Relaxed structures: amorphous SiO2/HfO2 with an oxide layer of 75% Mo and 25% Al

Each slab has the added oxide between SiO2 below and HfO2 above. Learned potentials melted, quenched and relaxed it. DFT then relaxed only its middle, for up to 12 steps.

A slab (Al2Hf24Mo6O117Si24), relaxed in r2SCAN:
173
Lattice="10.5 0 0 0 10.5 0 0 0 31" pbc="T T F"
O 8.393 4.509 5.5
O 8.244 7.063 5.489
O 7.973 9.884 5.574
O 0.347 5.81 5.711
O 7.394 2.097 5.842
O 5.726 4.216 5.975
O 3.001 4.612 6.004
Si 9.213 5.822 6.026
O 9.852 1.128 6.178
Si 7.237 3.66 6.278
Si 8.273 8.459 6.331
Si 8.248 0.815 6.35
O 0.649 3.451 6.421
Si 1.443 4.853 6.514
O 4.195 2.248 6.611
Si 4.308 3.884 6.698
O 9.821 8.393 6.768
Si 0.405 1.994 7.058
O 1.873 1.411 7.309
O 1.326 9.439 7.578
Si 3.43 1.327 7.698
O 9.158 5.789 7.653
O 7.431 8.527 7.746
O 3.8 10.243 7.803
O 7.784 0.582 7.904
O 7.485 3.846 7.891
O 1.698 5.361 8.045
Si 0.031 8.687 8.17
O 4.382 4.26 8.302
O 3.086 7.684 8.365
Si 2.68 9.255 8.426
O 10.147 2.132 8.453
Si 8.338 4.94 8.749
Si 7.905 9.722 8.785
Si 1.965 6.646 8.984
O 0.535 7.417 9.041
O 9.495 9.501 9.115
O 3.798 1.893 9.17
O 7.524 6.075 9.561
Si 4.157 3.401 9.695
O 9.199 4.049 9.812
Si 9.748 2.515 9.946
O 6.845 9.696 9.927
O 2.642 9.615 10.055
O 8.67 1.484 10.585
O 2.867 3.821 10.589
O 1.912 6.365 10.601
O 5.455 3.571 10.662
O 0.606 2.433 10.823
Si 7.961 6.37 11.101
O 9.575 6.498 11.154
O 4.91 9.05 11.414
Si 6.507 9.174 11.401
Si 3.385 9.558 11.518
Si 1.633 3.423 11.564
Si 0.606 6.214 11.638
O 7.247 7.735 11.652
O 7.435 5.048 11.845
Si 6.36 3.844 12.002
Si 8.077 1.197 12.096
O 0.766 4.671 12.079
O 3.362 0.495 12.327
O 7.095 10.39 12.287
O 7.176 2.506 12.395
O 2.661 8.56 12.525
O 2.205 2.736 12.924
O 0.678 7.099 12.975
O 9.293 0.931 13.089
O 5.543 4.28 13.319
Si 1.586 8.23 13.682
Mo 3.072 1.439 13.936
O 0.743 9.534 14.096
O 5.804 8.307 14.203
O 4.546 2.115 14.288
O 8.6 8.795 14.306
Al 9.672 10.227 14.267
O 7.527 6.024 14.429
O 2.317 7.501 14.949
Mo 7.261 7.76 14.864
O 3.255 10.302 14.924
Hf 6.362 4.504 15.092
O 6.999 2.528 15.394
O 2.055 2.006 15.495
O 9.16 0.542 15.769
O 4.963 5.535 15.902
Hf 3.315 6.541 16.312
O 0.083 3.482 16.379
Mo 7.665 1.257 16.478
Si 1.669 3.082 16.627
O 2.596 4.452 16.576
O 7.135 7.791 16.644
O 6.368 0.022 16.677
O 7.827 4.709 16.74
Mo 3.261 9.766 16.696
O 4.354 8.298 16.794
O 10.152 6.117 17.306
O 1.716 9.321 17.254
Mo 9.461 4.569 17.377
O 3.884 0.469 17.753
O 8.08 2.16 17.86
O 2.546 6.546 18.149
O 1.925 2.704 18.192
Hf 6.465 8.975 18.18
O 4.707 2.824 18.426
O 8.186 9.903 18.47
Hf 3.241 4.435 18.634
O 0.235 0.874 18.811
O 4.89 5.374 19.011
O 9.653 4.104 19.086
O 4.954 8.559 19.376
O 5.992 0.504 19.496
O 7.201 7.449 19.502
Hf 9.723 9.944 19.645
O 10.111 7.976 19.742
Mo 4.611 1.689 19.758
O 1.699 5.01 19.843
Hf 1.388 7.033 19.824
Al 6.036 6.142 20.022
Hf 1.386 1.635 20.128
O 3.18 0.674 20.239
O 3.186 3.168 20.438
O 2.384 8.542 20.395
O 7.48 5.276 20.642
O 8.274 2.136 20.826
Hf 8.913 4.005 20.988
Hf 8.53 7.261 21.062
Hf 4.214 8.436 21.144
O 8.365 9.652 21.214
O 0.417 0.15 21.309
Hf 7.044 0.673 21.261
O 5.465 2.285 21.254
O 5.065 6.624 21.448
O 9.943 5.866 21.479
O 0.662 3.018 21.565
Hf 2.214 4.47 21.676
O 1.915 6.463 21.91
O 5.532 9.777 21.937
O 7.307 7.128 22.66
O 9.612 8.098 22.809
O 8.994 3.972 23.032
O 3.867 4.521 23.149
Hf 10.292 10.051 23.224
O 3.884 1.141 23.309
O 6.498 1.139 23.258
O 9.205 1.243 23.287
O 6.395 4.586 23.268
O 3.934 7.99 23.273
O 1.113 4.613 23.492
Hf 0.443 6.61 23.475
Hf 5.374 2.867 23.645
Hf 5.48 6.401 23.675
O 1.185 0.955 23.817
Hf 0.042 2.812 23.752
O 1.206 8.558 24.022
Hf 5.281 10.08 23.988
Hf 8.056 7.822 24.346
O 6.08 8.349 24.477
Hf 7.967 4.514 24.67
O 9.359 6.247 24.683
Hf 7.834 1.201 24.823
Hf 2.66 4.616 24.794
O 8.794 9.722 24.785
Hf 2.901 7.963 24.932
Hf 2.76 1.337 24.956
O 4.007 2.937 25.185
O 6.728 2.953 25.153
O 4.085 6.229 25.194
O 6.929 6.188 25.172
O 1.631 6.372 25.236
O 9.203 2.87 25.305
O 1.53 2.946 25.357
O 3.461 9.918 25.38
O 6.218 0.258 25.563

A slab (Al2Hf24Mo6O117Si24), relaxed in r2SCAN:
173
Lattice="10.5 0 0 0 10.5 0 0 0 30" pbc="T T F"
O 4.413 2.258 5.13
O 3.94 5.146 5.18
O 2.058 3.404 5.319
O 4.41 7.723 5.434
O 5.436 10.142 5.521
O 2.868 0.084 5.59
O 1.858 6.798 5.589
O 9.622 7.086 5.638
Si 3.628 3.621 5.664
O 0.536 1.276 5.827
O 7.02 7.79 5.795
Si 4.308 0.776 5.878
Si 3.434 6.524 5.916
O 0.703 9.109 6.008
Si 5.616 8.594 6.085
Si 0.883 2.815 6.248
O 10.113 3.799 6.159
O 7.891 5.193 6.268
Si 0.564 7.515 6.266
Si 1.424 10.497 6.327
Si 8.194 6.815 6.389
Si 8.693 3.921 6.933
O 8.135 2.381 6.98
O 3.928 3.719 7.253
O 4.317 1.161 7.47
O 3.536 6.479 7.526
O 5.439 8.671 7.702
O 1.507 2.741 7.764
O 1.609 0.13 7.949
O 0.491 7.145 7.862
O 6.822 0.281 7.998
O 8.406 7.182 7.97
Si 4.563 2.6 8.207
Si 7.302 1.797 8.264
O 6.127 2.892 8.305
O 8.848 4.271 8.493
Si 1.221 1.483 8.751
Si 9.74 7.282 8.908
Si 6.03 9.64 8.852
Si 3.443 6.489 9.136
O 10.199 1.521 9.36
O 4.944 6.814 9.627
O 2.356 7.556 9.668
O 6.929 8.544 9.735
O 10.323 8.609 9.711
O 7.796 1.759 9.792
O 4.254 2.612 9.755
O 4.819 10.076 9.837
O 2.996 5.144 9.95
Si 8.71 4.924 9.954
O 9.804 6.124 10.021
O 7.299 5.714 10.084
O 1.953 1.844 10.152
Si 6.404 7.066 10.261
Si 9.189 2.076 10.534
Si 1.295 8.499 10.45
O 2.196 9.826 10.619
O 9.192 3.693 10.879
Si 3.29 2.216 10.962
Si 3.756 9.974 11.076
Si 2.852 4.998 11.574
O 3.826 0.93 11.784
O 6.196 7.189 11.852
O 9.161 1.404 12.014
O 3.219 3.475 11.959
O 0.952 7.999 11.962
O 1.317 5.17 12.077
O 4.106 8.763 12.082
O 3.763 6.12 12.318
Si 4.768 7.362 12.563
O 9.172 6.279 12.853
Mo 0.342 6.521 12.931
O 7.149 3.333 12.962
Mo 8.269 2.217 13.549
O 5.161 7.446 14.124
O 9.418 3.089 14.443
O 2.236 0.305 14.543
O 0.758 6.711 14.553
O 7.345 1.144 14.719
O 5.229 9.917 15.076
Si 5.87 8.43 15.156
O 7.524 8.584 15.284
O 4.497 4.198 15.725
Mo 3.251 10.495 15.835
Al 6.128 0.888 15.974
O 4.388 1.445 16.069
O 3.244 8.624 16.094
O 1.226 2.851 16.257
O 5.806 7.624 16.603
O 6.383 2.453 17.047
Mo 7.86 8.412 17.14
Mo 5.066 3.652 17.201
O 6.49 10.248 17.314
O 2.345 0.268 17.365
O 9.55 1.475 17.439
O 9.473 4.274 17.385
O 8.707 6.916 17.414
Hf 3.998 7.445 17.446
Mo 0.126 2.872 17.511
O 2.752 5.979 17.505
O 9.148 9.511 17.552
O 5.93 5.06 17.883
O 3.83 3.595 18.702
O 7.036 8.426 18.853
O 4.054 8.961 18.882
O 0.881 4.051 18.997
Hf 9.543 5.446 19.039
O 0.835 1.575 19.113
Hf 9.689 0.198 19.199
O 0.709 6.599 19.228
O 0.812 9.454 19.229
O 4.357 1.05 19.282
Hf 6.019 10.358 19.277
Hf 2.538 0.003 19.42
O 7.733 0.954 19.435
Hf 2.487 5.341 19.357
O 4.419 6.381 19.393
O 7.703 6.002 19.582
Al 6.018 5.451 19.688
O 9.281 3.774 20.314
O 6.056 3.779 20.364
O 9.248 9.082 20.499
Hf 4.258 2.61 20.609
Hf 7.712 2.486 20.749
Hf 0.792 2.795 20.743
Hf 7.723 7.739 20.73
Hf 0.683 7.998 20.693
Hf 4.24 7.923 20.781
O 2.577 3.858 20.907
O 5.947 9.091 20.906
O 2.559 9.111 20.959
O 2.446 1.341 21.089
O 9.615 1.361 21.135
O 2.464 6.591 21.109
O 5.958 1.381 21.214
O 5.959 6.513 21.242
O 9.544 6.633 21.188
O 0.74 2.494 22.826
O 4.241 2.491 22.824
O 7.742 2.491 22.824
O 0.74 7.744 22.834
O 4.239 7.742 22.828
O 7.745 7.741 22.831
O 0.742 5.218 23.026
O 4.241 5.218 23.024
O 7.744 5.216 23.024
O 0.743 10.467 23.023
O 4.243 10.466 23.021
O 7.746 10.465 23.023
Hf 2.493 1.081 23.309
Hf 5.995 1.079 23.308
Hf 9.494 1.081 23.31
Hf 2.492 6.332 23.317
Hf 5.993 6.33 23.315
Hf 9.493 6.332 23.318
Hf 0.742 3.744 24.412
Hf 4.242 3.742 24.41
Hf 7.743 3.742 24.41
Hf 0.743 8.997 24.416
Hf 4.243 8.995 24.412
Hf 7.745 8.994 24.414
O 2.494 2.45 24.779
O 9.49 2.449 24.783
O 5.992 2.45 24.778
O 2.491 4.891 24.84
O 5.992 4.891 24.837
O 9.492 4.89 24.84
O 2.498 7.701 24.788
O 5.99 7.702 24.783
O 9.491 7.699 24.792
O 2.492 10.143 24.836
O 5.994 10.143 24.835
O 9.495 10.141 24.839

A slab (Al2Hf24Mo6O117Si24), relaxed in r2SCAN:
173
Lattice="10.5 0 0 0 10.5 0 0 0 30" pbc="T T F"
O 0.461 9.756 5.083
O 0.655 1.933 5.188
O 9.621 7.134 5.278
O 3.019 0.403 5.516
O 9.746 4.379 5.582
Si 1.363 0.512 5.692
Si 9.87 8.713 5.776
O 8.379 9.39 5.766
Si 10.28 2.947 6.173
Si 9.252 5.818 6.226
O 5.738 10.232 6.195
O 7.651 5.815 6.631
O 3.642 8.702 6.634
Si 4.124 10.233 6.573
O 8.962 2.128 6.711
O 4.944 6.432 6.709
Si 7.14 9.61 6.823
O 2.16 6.698 7.172
O 0.056 8.493 7.229
O 1.25 0.537 7.309
Si 3.674 7.267 7.344
Si 6.43 6.566 7.424
O 0.745 3.134 7.488
O 6.796 8.162 7.487
O 10.139 5.967 7.582
Si 0.728 7.141 7.825
O 7.773 0.113 7.937
O 4.055 0.388 8.066
Si 8.644 1.46 8.163
Si 0.999 1.764 8.345
O 6.143 5.999 8.945
O 3.961 7.389 8.94
O 10.042 1.366 8.991
O 7.67 2.333 9.146
O 2.17 1.701 9.417
O 1.029 7.532 9.376
Si 3.357 0.561 9.53
Si 5.248 7.003 9.85
O 2.651 9.639 10.042
O 0.765 4.594 10.347
O 6.018 8.377 10.32
O 4.494 1.192 10.44
Si 7.417 2.939 10.615
O 8.438 4.308 10.6
Si 1.729 8.403 10.555
O 5.919 3.296 10.984
O 4.678 6.252 11.14
Mo 10.005 4.667 11.439
O 0.505 8.998 11.492
O 2.35 7.263 11.611
O 8.008 2.116 11.899
O 3.305 3.548 11.882
Si 5.966 8.833 11.888
Mo 4.494 2.381 12.026
O 9.88 6.32 12.17
Si 3.821 7.028 12.276
O 4.321 8.618 12.336
O 6.051 10.272 12.517
O 10.142 3.283 12.593
O 6.688 7.592 12.682
O 3.594 1.009 12.759
Mo 10.418 7.991 12.966
Si 8.642 2.727 13.256
Al 4.473 10.168 13.574
O 5.416 2.624 13.668
O 4.456 6.424 13.655
O 9.183 8.825 13.73
O 8.034 4.125 13.786
Si 5.95 7.068 14.05
O 1.141 7.783 14.091
O 1.809 4.986 14.326
O 8.803 1.659 14.412
O 2.79 9.824 14.41
O 5.531 8.489 14.765
O 6.97 6.171 14.878
O 5.008 0.43 15.078
O 0.538 0.792 15.07
Si 8.213 5.123 15.105
O 9.71 5.723 15.075
Si 5.182 2.043 15.225
O 10.466 3.255 15.629
Si 9.833 1.757 15.691
Mo 0.953 4.857 15.761
Mo 1.806 10.229 15.837
O 3.956 2.752 15.937
O 6.512 2.325 16.119
O 0.559 9.035 16.443
O 8.011 4.357 16.515
Mo 5.051 8.977 16.558
O 1.241 6.527 16.721
O 3.309 8.964 16.724
O 2.107 4.16 16.921
O 2.281 0.83 17.085
O 9.267 1.326 17.093
Si 6.777 3.527 17.193
O 5.471 4.446 17.327
O 5.53 7.464 17.261
Si 0.258 7.683 17.299
Al 3.825 3.753 17.41
O 9.252 7.242 17.47
O 5.742 10.263 17.493
O 7.076 2.752 18.644
O 3.845 2.541 18.818
O 3.639 5.094 18.84
O 0.814 7.947 18.825
O 7.303 5.278 19.025
O 0.41 10.487 18.992
O 0.429 2.53 19.11
O 0.251 5.41 19.138
O 3.8 0.009 19.163
O 7.435 0.245 19.23
Hf 9.269 1.156 19.166
O 3.767 7.613 19.157
O 7.234 7.775 19.222
Hf 5.569 1.024 19.304
Hf 2.082 1.117 19.346
Hf 8.886 6.43 19.325
Hf 5.552 6.469 19.281
Hf 2.099 6.334 19.413
Hf 3.797 3.761 20.544
Hf 7.277 3.823 20.522
Hf 0.245 3.889 20.556
Hf 3.825 9.018 20.594
Hf 0.391 9.086 20.564
Hf 7.419 9.181 20.599
O 5.488 4.916 20.689
O 8.951 2.416 20.832
O 8.978 4.924 20.846
O 5.596 10.133 20.795
O 9.216 10.203 20.786
O 5.584 2.359 20.918
O 2.083 4.893 20.851
O 9.21 7.665 20.923
O 2.068 10.177 20.867
O 2.218 2.345 20.987
O 2.023 7.598 21.034
O 5.495 7.588 21.026
O 0.327 3.507 22.666
O 3.824 3.509 22.663
O 7.326 3.51 22.664
O 0.33 8.76 22.66
O 3.828 8.759 22.661
O 7.33 8.761 22.66
O 0.327 0.981 22.86
O 3.826 0.982 22.856
O 7.329 0.984 22.858
O 0.324 6.232 22.86
O 3.828 6.232 22.859
O 7.325 6.232 22.858
Hf 2.076 2.096 23.148
Hf 5.578 2.097 23.145
Hf 9.078 2.097 23.149
Hf 2.076 7.346 23.144
Hf 5.577 7.347 23.145
Hf 9.074 7.346 23.146
Hf 0.325 4.76 24.25
Hf 3.826 4.76 24.248
Hf 7.324 4.76 24.248
Hf 0.327 10.008 24.247
Hf 3.826 10.01 24.246
Hf 7.328 10.011 24.246
O 2.077 3.464 24.621
O 5.576 3.463 24.618
O 9.078 3.465 24.621
O 2.076 8.714 24.615
O 5.579 8.716 24.616
O 9.077 8.715 24.617
O 2.077 0.655 24.674
O 5.576 0.656 24.67
O 9.076 0.657 24.675
O 2.076 5.905 24.671
O 5.576 5.906 24.673
O 9.073 5.906 24.674

A slab (Al2Hf24Mo6O117Si24), relaxed in r2SCAN:
173
Lattice="10.5 0 0 0 10.5 0 0 0 30" pbc="T T F"
O 3.448 8.718 5.07
O 0.634 7.739 5.225
O 6.03 9.548 5.2
O 8.596 8.468 5.559
O 4.009 0.845 5.667
O 7.993 0.663 5.832
Si 2.166 7.961 5.796
Si 4.506 9.771 5.782
O 9.42 3.087 5.95
O 9.349 5.873 6.042
O 2.666 6.396 6.022
Si 7.485 9.611 5.973
O 3.148 3.468 6.134
Si 9.773 7.464 6.115
O 10.472 0.589 6.216
Si 9.185 1.55 6.51
Si 3.411 1.947 6.729
Si 2.521 4.906 6.73
Si 9.834 4.478 6.755
O 0.948 4.583 6.904
O 1.863 9.152 6.911
Si 1.078 0.036 7.272
O 7.099 5.785 7.292
O 2.069 1.305 7.387
O 4.611 9.432 7.379
O 7.209 9.273 7.536
O 10.144 7.732 7.691
O 4.399 2.02 8.027
O 8.902 1.745 8.11
O 3.348 5.159 8.088
O 9.188 4.302 8.244
Si 5.838 8.989 8.334
O 0.243 10.16 8.612
O 5.655 7.423 8.722
Si 6.648 6.104 8.754
Si 10.294 8.636 9.013
Si 9.115 2.982 9.146
Si 4.071 5.012 9.489
O 5.669 4.982 9.452
Si 4.163 2.126 9.624
O 8.89 8.722 9.821
O 5.81 9.704 9.788
O 7.798 6.346 9.92
O 0.814 7.713 9.918
O 10.497 2.832 10.009
O 3.606 3.586 10.081
O 7.964 3.265 10.275
O 3.061 1.186 10.416
O 5.584 1.878 10.364
O 3.557 6.205 10.437
Si 8.337 7.571 10.815
O 0.751 5.158 11.107
Si 0.639 6.784 11.242
Si 5.801 9.182 11.318
Si 0.38 3.601 11.387
O 7.055 8.176 11.661
O 4.378 8.446 11.658
Si 3.53 7.08 11.758
O 9.596 7.064 11.759
O 10.33 9.772 11.838
Si 7.95 3.515 11.869
Si 2.764 1.647 11.965
Si 5.678 1.583 11.952
O 1.612 2.804 12.089
O 5.918 0.008 12.24
O 1.962 7.214 12.152
O 9.511 3.546 12.336
O 6.97 2.399 12.542
O 7.236 4.94 12.478
O 4.237 2.057 12.588
O 2.253 0.378 12.851
O 4.4 6.215 12.909
Mo 0.625 10.073 13.319
Mo 5.918 5.524 13.651
O 0.785 8.586 14.138
O 9.971 0.628 14.321
O 5.396 4.126 14.378
O 5.856 9.465 14.934
O 6.42 6.55 15.024
O 8.768 2.695 15.707
O 2.571 3.321 15.653
O 2.14 10.436 15.711
Al 9.229 0.971 15.801
O 2.009 6.159 16.339
O 7.698 0.293 16.358
Mo 6.199 9.742 16.536
O 6.045 2.697 16.557
Mo 7.559 3.333 16.85
O 7.471 5.109 16.819
Al 6.616 6.732 16.891
Mo 2.362 4.341 16.955
O 0.296 8.248 17.027
O 4.906 0.356 17.119
O 5.303 8.003 17.107
O 7.74 8.135 17.129
O 10.359 0.69 17.175
Mo 1.506 10.043 17.21
O 0.56 4.24 17.382
O 4.092 5.007 17.387
Si 1.53 7.22 17.424
O 2.599 8.405 17.81
O 2.464 0.517 18.433
O 8.244 2.874 18.531
Hf 9.232 8.285 18.47
O 2.792 3.392 18.674
O 6.134 6.26 18.817
O 1.013 6.404 18.789
O 8.847 6.304 18.875
O 8.437 10.085 18.858
O 5.991 9.812 19.007
Hf 10.008 4.657 19.127
Hf 4.838 8.037 19.094
Hf 4.561 0.838 19.242
O 5.496 2.755 19.221
O 0.391 9.678 19.204
Hf 9.849 0.983 19.31
Hf 4.493 4.599 19.339
O 0.247 2.77 19.358
O 3.656 6.56 19.673
O 3.744 9.447 20.032
Hf 1.937 2.848 20.519
Hf 7.116 2.842 20.528
O 8.416 4.459 20.544
Hf 7.396 6.305 20.465
O 8.452 8.131 20.468
Hf 1.983 6.278 20.644
Hf 1.91 9.934 20.565
Hf 7.286 9.867 20.552
O 8.395 1.231 20.715
O 3.183 1.326 20.684
O 3.148 4.474 20.896
O 0.595 4.768 20.888
O 5.951 7.993 20.929
O 0.645 1.028 21.029
O 5.881 0.989 20.995
O 5.928 4.659 20.974
O 1.167 8.077 21.079
O 1.842 2.85 22.675
O 7.092 2.84 22.676
O 1.845 6.338 22.67
O 7.094 6.342 22.673
O 1.844 9.841 22.674
O 7.095 9.836 22.675
O 4.567 2.839 22.869
O 9.815 2.844 22.866
O 4.569 6.339 22.866
O 9.818 6.342 22.863
O 4.569 9.838 22.866
O 9.82 9.845 22.869
Hf 0.433 1.095 23.159
Hf 5.683 1.089 23.16
Hf 0.435 4.593 23.156
Hf 5.684 4.591 23.159
Hf 0.435 8.091 23.154
Hf 5.687 8.089 23.159
Hf 3.098 2.841 24.257
Hf 8.349 2.841 24.259
Hf 3.099 6.338 24.255
Hf 8.352 6.34 24.256
Hf 3.1 9.838 24.256
Hf 8.35 9.839 24.258
O 1.806 1.096 24.628
O 7.056 1.09 24.629
O 1.807 4.596 24.632
O 7.058 4.593 24.629
O 1.808 8.09 24.626
O 7.059 8.091 24.632
O 4.246 1.087 24.682
O 9.496 1.092 24.684
O 4.249 4.589 24.683
O 9.499 4.591 24.682
O 4.248 8.088 24.683
O 9.5 8.089 24.679

A slab (Al2Hf24Mo6O117Si24), relaxed in r2SCAN:
173
Lattice="10.5 0 0 0 10.5 0 0 0 30" pbc="T T F"
O 0.962 0.732 5.218
O 6.463 9.793 5.165
O 8.982 10.395 5.225
O 3.79 0.089 5.446
O 8.366 7.775 5.402
O 9.45 2.54 5.466
O 7.145 3.904 5.545
Si 7.912 9.303 5.743
Si 9.97 1.032 5.826
O 9.337 5.275 5.775
O 4.889 5.607 5.848
O 4.597 8.189 5.893
Si 5.062 9.721 6.003
Si 2.286 0.317 6.082
O 4.737 3.018 6.088
Si 8.681 3.822 6.113
Si 5.747 4.28 6.28
Si 9.066 6.73 6.457
Si 4.341 6.861 6.753
O 0.046 7.358 6.787
O 1.889 9.407 6.794
O 2.49 1.681 6.956
O 2.732 6.909 7.099
Si 3.699 2.698 7.278
O 9.979 0.842 7.441
Si 1.471 7.931 7.351
O 7.829 9.237 7.377
O 5.452 10.163 7.542
O 8.748 3.639 7.733
O 8.011 6.479 7.717
O 3.157 4.156 7.819
O 6.177 4.528 7.831
O 5.326 6.929 8.063
Si 6.609 5.971 8.438
Si 6.807 9.943 8.432
O 4.516 2.015 8.497
O 0.675 4.201 8.457
O 7.635 0.784 8.858
Si 9.285 0.823 8.906
O 1.191 8.229 8.918
Si 9.711 3.687 9.02
Si 2.141 4.065 9.094
O 9.77 2.178 9.638
O 6.7 9.009 9.692
O 9.812 10.005 9.661
O 2.414 2.603 9.834
Si 3.83 1.741 9.966
Si 0.026 8.588 9.983
O 9.061 4.652 10.082
O 2.328 5.332 10.06
O 6.849 6.447 10.068
O 9.512 7.387 10.109
O 3.804 0.088 10.279
O 3.384 7.709 10.486
Al 8.611 6.125 10.807
Si 6.572 8.011 10.91
Si 3.23 6.181 11.093
Si 3.844 9.156 11.144
O 4.612 2.5 11.165
O 4.603 5.256 11.268
O 0.725 8.792 11.434
O 5.295 8.638 11.67
O 7.661 7.823 12.043
Si 4.821 3.827 12.092
O 6.383 3.689 12.542
O 8.356 5.587 12.458
O 2.539 6.257 12.541
O 2.999 9.48 12.485
Si 1.411 9.44 12.698
O 0.826 0.391 13.092
O 3.769 3.883 13.332
Si 7.572 4.438 13.331
Al 7.663 6.975 13.653
O 8.796 3.475 13.825
O 1.135 8.45 14.011
O 0.52 5.211 14.064
Hf 2.61 5.222 14.207
O 6.983 5.469 14.427
O 6.546 8.09 14.534
O 0.798 2.815 14.571
Si 10.12 3.997 14.64
O 9.159 7.238 14.637
O 3.96 6.608 14.806
Mo 0.689 0.987 14.906
O 9.577 0.102 15.039
Mo 0.251 7.563 15.312
O 2.097 0.244 15.422
Mo 5.212 7.594 15.632
O 4.721 2.122 15.662
O 1.498 6.411 16.034
O 9.62 4.244 16.149
O 4.48 8.998 16.189
O 3.185 4.41 16.345
O 10.453 8.652 16.576
O 0.208 1.451 16.791
O 7.874 1.927 16.94
Hf 8.928 0.32 16.954
Mo 4.209 2.98 16.998
O 5.787 6.695 17.089
O 5.929 3.984 17.32
Hf 8.138 3.826 17.431
O 7.699 9.118 17.374
O 8.211 6.132 17.512
O 2.812 2.056 17.59
Hf 2.013 5.62 17.905
Mo 7.635 7.574 18.34
O 5.428 1.294 18.407
O 0.663 6.793 18.606
Hf 0.983 1.878 18.679
O 3.627 6.51 18.684
O 9.515 3.268 18.801
O 9.638 0.466 18.851
O 1.55 3.949 18.894
Hf 5.501 5.319 18.867
O 1.855 0.113 19.013
O 4.164 3.808 19.111
O 7.296 4.533 19.47
O 6.266 7.215 19.474
O 8.921 7.786 19.49
Mo 5.93 1.01 20.017
O 6.958 10.009 20.147
O 7.293 2.064 20.44
Hf 0.236 7.206 20.45
Hf 8.865 0.175 20.63
O 2.013 2.053 20.646
Hf 8.782 3.776 20.576
Hf 2.822 3.925 20.606
Hf 3.551 7.251 20.616
O 1.89 8.459 20.713
O 1.993 5.822 20.767
Hf 2.582 10.406 20.761
O 4.296 9.198 20.938
O 4.597 5.486 21.036
O 4.588 1.639 21.056
O 9.763 1.965 21.144
O 9.823 5.434 21.085
O 9.992 9.146 21.176
O 8.584 7.244 22.748
O 3.328 0.245 22.765
O 8.581 0.25 22.751
O 3.329 3.734 22.772
O 8.582 3.746 22.751
O 3.331 7.232 22.764
O 5.852 0.246 22.948
O 5.855 7.242 22.945
O 0.606 0.246 22.96
O 0.607 3.744 22.963
O 5.854 3.744 22.954
O 0.61 7.247 22.955
Hf 9.991 1.996 23.243
Hf 4.737 5.492 23.25
Hf 9.992 5.496 23.239
Hf 4.739 8.993 23.242
Hf 9.993 8.996 23.24
Hf 4.734 1.994 23.25
Hf 7.322 0.247 24.334
Hf 7.326 3.747 24.336
Hf 2.074 7.242 24.349
Hf 7.325 7.246 24.331
Hf 2.074 0.242 24.352
Hf 2.072 3.741 24.356
O 3.365 1.987 24.729
O 8.613 2 24.708
O 3.364 5.491 24.724
O 8.614 5.5 24.703
O 3.365 8.988 24.713
O 8.613 8.997 24.701
O 0.922 1.994 24.78
O 6.174 1.996 24.77
O 0.921 5.497 24.776
O 6.174 5.5 24.77
O 0.923 8.994 24.777
O 6.174 8.996 24.763
